Relaxed point defects in As2Te3 (C2/m)

Each is one defect in a periodic cell, named by the atoms that it adds and removes. Nearby atoms may have rearranged, and its site needn't be the most stable one. Unless it was free, the lattice is the bulk crystal's, which may come from another functional.

One interstitial Li atom (As20LiTe30, charge +1), relaxed in r2SCAN+rVV10:
51
Lattice="-0.859 0 9.9575 7.312 -10.0561 0.0209 7.312 10.0561 0.0209" pbc="T T T"
Te 5.444 -6.053 0.328
Te 5.445 -1.992 0.326
Te 12.676 0.001 0.399
Te 5.364 2.007 0.379
Te 5.35 6.033 0.365
As 10.082 -4.024 1.326
As 2.953 -2.023 1.361
As 10.15 0.048 1.429
As 2.839 1.963 1.405
As 10.264 4.036 1.383
Te 7.373 -4.02 2.631
Te 7.41 -8.053 2.706
Te 7.41 0.009 2.715
Te 7.524 4.045 2.686
Te 7.522 8.017 2.683
Te 3.74 -4.025 3.341
Li 5.447 6.029 3.27
Te 10.843 -1.946 3.424
Te 3.598 0.014 3.403
Te 10.913 1.998 3.422
Te 3.524 3.953 3.406
As 8.34 -6.003 4.169
As 8.347 -2.046 4.173
As 1.109 -0.009 4.18
As 8.426 2.016 4.206
As 8.591 6.032 4.19
As 5.319 -6.043 5.778
As 5.316 -2.006 5.776
As 12.62 -0.018 5.802
As 5.307 2.022 5.779
As 5.258 6.034 5.919
Te 10.075 -4.024 6.626
Te 2.833 -2.008 6.581
Te 10.123 -0.006 6.611
Te 2.814 2.014 6.595
Te 10.149 4.015 6.599
Te 6.305 -8.068 7.264
Te 6.315 -4.023 7.258
Te 6.306 0.013 7.263
Te 6.293 3.995 7.312
Te 6.295 8.065 7.318
As 3.612 -4.026 8.522
As 3.592 0.025 8.54
As 10.857 -1.963 8.582
As 10.9 1.985 8.561
As 3.544 3.971 8.561
Te 8.334 -6.058 9.6
Te 8.335 -1.989 9.598
Te 1.074 -0.03 9.582
Te 8.382 2.04 9.607
Te 8.405 6.035 9.613

One interstitial Li atom (As20LiTe30, charge -1), relaxed in r2SCAN+rVV10:
51
Lattice="-0.859 0 9.9575 7.312 -10.0561 0.0209 7.312 10.0561 0.0209" pbc="T T T"
Te 5.387 -2.005 0.336
Te 5.369 2.049 0.312
Te 5.422 -6.01 0.429
Te 5.37 6.065 0.421
Te 12.715 0.009 0.546
As 10.111 -0.066 1.331
As 10.136 4.085 1.312
As 2.855 -2.122 1.365
As 2.895 1.997 1.398
As 10.138 -3.919 1.541
Te 7.449 -3.894 2.649
Te 7.387 0.093 2.594
Te 7.449 4.102 2.671
Te 7.521 8.01 2.813
Te 7.597 -8.099 2.97
Te 3.681 -4.056 3.347
Te 10.842 2.048 3.256
Te 3.75 -0.028 3.355
Te 3.777 4.08 3.367
Te 10.824 -1.906 3.49
As 8.29 -1.909 4.145
As 8.372 2.056 4.119
As 1.326 -0.113 4.318
As 8.509 5.995 4.253
As 8.842 -6.387 4.602
Li 6.329 -4.983 4.834
As 5.103 -7.115 5.493
As 5.081 2.109 5.621
As 5.261 -1.906 5.737
As 5.353 6.102 5.803
As 12.77 0.444 5.926
Te 2.549 2.066 6.535
Te 10.152 -3.879 6.646
Te 2.768 -2.055 6.596
Te 10.289 0.062 6.638
Te 10.225 3.888 6.618
Te 6.135 0.184 7.131
Te 6.341 -3.795 7.229
Te 6.19 3.982 7.178
Te 6.405 7.958 7.323
Te 6.493 -7.979 7.692
As 3.758 -4.145 8.393
As 11.059 -1.926 8.571
As 3.529 4.215 8.62
As 3.575 -0.14 8.667
As 10.978 1.993 8.71
Te 8.419 -1.952 9.545
Te 8.374 6.024 9.518
Te 8.395 2.025 9.568
Te 8.341 -5.921 9.738
Te 1.032 -0.039 9.69

One interstitial Li atom (As20LiTe30, atomic moments summing to 0.6 μB), loosely relaxed in r2SCAN+rVV10:
51
Lattice="-0.859 0 9.9575 7.312 -10.0561 0.0209 7.312 10.0561 0.0209" pbc="T T T"
Te 5.486 -5.998 0.35
Te 5.398 -1.929 0.343
Te 5.354 2.059 0.343
Te 5.363 6.023 0.411
Te 12.704 0.011 0.496
As 2.853 -2.059 1.339
As 10.227 4.078 1.318
As 10.119 -0.058 1.363
As 2.861 1.979 1.39
As 10.15 -4.032 1.546
Te 7.489 -3.934 2.653
Te 7.455 0.107 2.694
Te 7.519 4.094 2.703
Te 7.51 8.021 2.784
Te 7.533 -8.08 2.961
Te 3.698 -3.979 3.304
Te 10.983 2.009 3.35
Te 10.885 -1.944 3.445
Te 3.718 0.006 3.351
Te 3.747 4.082 3.357
As 8.368 -1.962 4.163
As 8.489 2.078 4.183
As 8.543 6.03 4.236
As 1.278 -0.089 4.285
As 8.758 -6.315 4.539
Li 6.16 -4.757 4.8
As 4.998 -6.85 5.486
As 5.095 2.125 5.64
As 5.337 -1.883 5.79
As 5.287 6.077 5.811
As 12.785 -0.091 5.966
Te 2.565 2.107 6.497
Te 2.833 -2.002 6.585
Te 10.109 -3.902 6.661
Te 10.261 0.004 6.651
Te 10.147 3.988 6.664
Te 6.195 0.228 7.168
Te 6.192 4.009 7.206
Te 6.384 -3.808 7.274
Te 6.378 -8.131 7.408
Te 6.36 7.935 7.432
As 3.811 -4.091 8.42
As 3.594 -0.09 8.622
As 3.51 4.131 8.614
As 10.919 -2.002 8.658
As 10.95 1.933 8.655
Te 8.44 6.006 9.547
Te 8.363 -1.935 9.61
Te 1.031 0.016 9.604
Te 8.401 2.034 9.593
Te 8.321 -5.959 9.695
